Relaxed surfaces of CoTe2 (Pnnm)

Miller indices refer to the conventional cell with roughly a = 5.3 Å, b = 6.3 Å, c = 3.9 Å. A slab's termination, or an adsorbate's site, needn't be the most stable one. Unless it was free, the lattice is the bulk crystal's, which may come from another functional.

A (120) slab with C added as an adsorbate (1 C, 12 Co and 24 Te atoms, net moment 1.9 μB), relaxed in RPBE with the first 23 atoms held:
37
Lattice="7.9291 0 0 0 12.5335 0 0 0 22.5171" pbc="T T F"
Te 0.007 4.631 7.053
Te 3.958 4.631 7.053
Te 1.982 7.677 7.129
Te 5.947 7.686 7.088
Te 5.947 10.831 7.07
Te 1.982 10.949 7.197
Te 4.126 1.691 7.377
Te 7.767 1.691 7.377
Co 0.002 9.308 7.54
Co 3.963 9.308 7.54
Co 1.982 1.081 8.271
Co 1.982 5.366 8.581
Co 5.947 5.394 8.581
Te 1.982 3.075 9.913
Te 5.947 3.168 9.877
Co 0 1.359 10.009
Co 3.965 1.359 10.009
Te 0.009 6.148 10.047
Te 3.956 6.148 10.047
Te 3.973 9.104 9.97
Te 7.921 9.104 9.97
Te 1.982 12.084 10.14
Te 5.947 12.177 10.104
Co 1.982 9.844 11.445
Co 5.947 9.92 11.458
Co 5.947 1.849 11.863
C 5.947 5.825 12.454
Co 4.16 5.952 12.515
Co 7.733 5.952 12.515
Te 0.188 1.078 12.637
Te 3.777 1.078 12.637
Te 1.982 4.573 12.943
Te 1.982 7.605 13.008
Te 0.024 10.661 12.962
Te 3.94 10.661 12.962
Te 5.947 7.928 13.228
Te 5.947 3.875 13.468

A (120) slab with C added as an adsorbate (1 C, 12 Co and 24 Te atoms, net moment 0.8 μB), relaxed in RPBE with the first 23 atoms held:
37
Lattice="7.9291 0 0 0 12.5335 0 0 0 22.5171" pbc="T T F"
Te 0.007 4.631 7.053
Te 3.958 4.631 7.053
Te 1.982 7.677 7.129
Te 5.947 7.686 7.088
Te 5.947 10.831 7.07
Te 1.982 10.949 7.197
Te 4.126 1.691 7.377
Te 7.767 1.691 7.377
Co 0.002 9.308 7.54
Co 3.963 9.308 7.54
Co 1.982 1.081 8.271
Co 1.982 5.366 8.581
Co 5.947 5.394 8.581
Te 1.982 3.075 9.913
Te 5.947 3.168 9.877
Co 0 1.359 10.009
Co 3.965 1.359 10.009
Te 0.009 6.148 10.047
Te 3.956 6.148 10.047
Te 3.973 9.104 9.97
Te 7.921 9.104 9.97
Te 1.982 12.084 10.14
Te 5.947 12.177 10.104
Co 5.95 9.954 11.437
Co 1.958 9.838 11.475
Co 5.956 1.688 11.761
Co 4.661 5.887 12.411
Co 7.664 5.973 12.546
Te 3.798 1.043 12.636
Te 0.19 1.063 12.623
C 3.018 6.05 12.931
Te 3.948 10.661 12.965
Te 7.902 10.703 12.972
Te 1.62 7.717 13.06
Te 5.992 7.836 13.07
Te 6.066 4.001 13.172
Te 1.621 4.458 13.252

A (120) slab (12 Co and 24 Te atoms, net moment 2.1 μB), relaxed in RPBE with the first 23 atoms held:
36
Lattice="7.9291 0 0 0 12.5335 0 0 0 22.5171" pbc="T T F"
Te 0.007 4.631 7.053
Te 3.958 4.631 7.053
Te 1.982 7.677 7.129
Te 5.947 7.686 7.088
Te 5.947 10.831 7.07
Te 1.982 10.949 7.197
Te 4.126 1.691 7.377
Te 7.767 1.691 7.377
Co 0.002 9.308 7.54
Co 3.963 9.308 7.54
Co 1.982 1.081 8.271
Co 1.982 5.366 8.581
Co 5.947 5.394 8.581
Te 1.982 3.075 9.913
Te 5.947 3.168 9.877
Co 0 1.359 10.009
Co 3.965 1.359 10.009
Te 0.009 6.148 10.047
Te 3.956 6.148 10.047
Te 3.973 9.104 9.97
Te 7.921 9.104 9.97
Te 1.982 12.084 10.14
Te 5.947 12.177 10.104
Co 1.982 9.852 11.437
Co 5.947 9.882 11.436
Co 5.947 1.642 11.747
Co 3.967 5.943 12.477
Co 7.927 5.943 12.477
Te 0.16 1.031 12.641
Te 3.804 1.031 12.641
Te 5.947 4.303 12.811
Te 1.982 4.418 12.938
Te 1.982 7.563 12.93
Te 5.947 7.576 12.889
Te 3.969 10.621 12.961
Te 7.924 10.621 12.961

A (120) slab with CH3 added as an adsorbate (1 C, 12 Co, 3 H and 24 Te atoms, net moment 2 μB), relaxed in RPBE with the first 23 atoms held:
40
Lattice="7.9291 0 0 0 12.5335 0 0 0 22.5171" pbc="T T F"
Te 0.007 4.631 7.053
Te 3.958 4.631 7.053
Te 1.982 7.677 7.129
Te 5.947 7.686 7.088
Te 5.947 10.831 7.07
Te 1.982 10.949 7.197
Te 4.126 1.691 7.377
Te 7.767 1.691 7.377
Co 0.002 9.308 7.54
Co 3.963 9.308 7.54
Co 1.982 1.081 8.271
Co 1.982 5.366 8.581
Co 5.947 5.394 8.581
Te 1.982 3.075 9.913
Te 5.947 3.168 9.877
Co 0 1.359 10.009
Co 3.965 1.359 10.009
Te 0.009 6.148 10.047
Te 3.956 6.148 10.047
Te 3.973 9.104 9.97
Te 7.921 9.104 9.97
Te 1.982 12.084 10.14
Te 5.947 12.177 10.104
Co 1.982 9.853 11.435
Co 5.947 9.895 11.478
Co 5.947 1.655 11.756
Co 0.011 5.926 12.504
Co 3.953 5.926 12.503
Te 0.166 1.05 12.643
Te 3.799 1.05 12.643
Te 5.947 4.282 12.834
Te 5.947 7.568 12.819
Te 1.982 4.415 12.942
Te 1.982 7.557 12.981
Te 0.02 10.659 12.957
Te 3.944 10.659 12.957
C 5.944 7.949 14.981
H 5.036 8.505 15.232
H 6.845 8.517 15.233
H 5.95 6.964 15.458
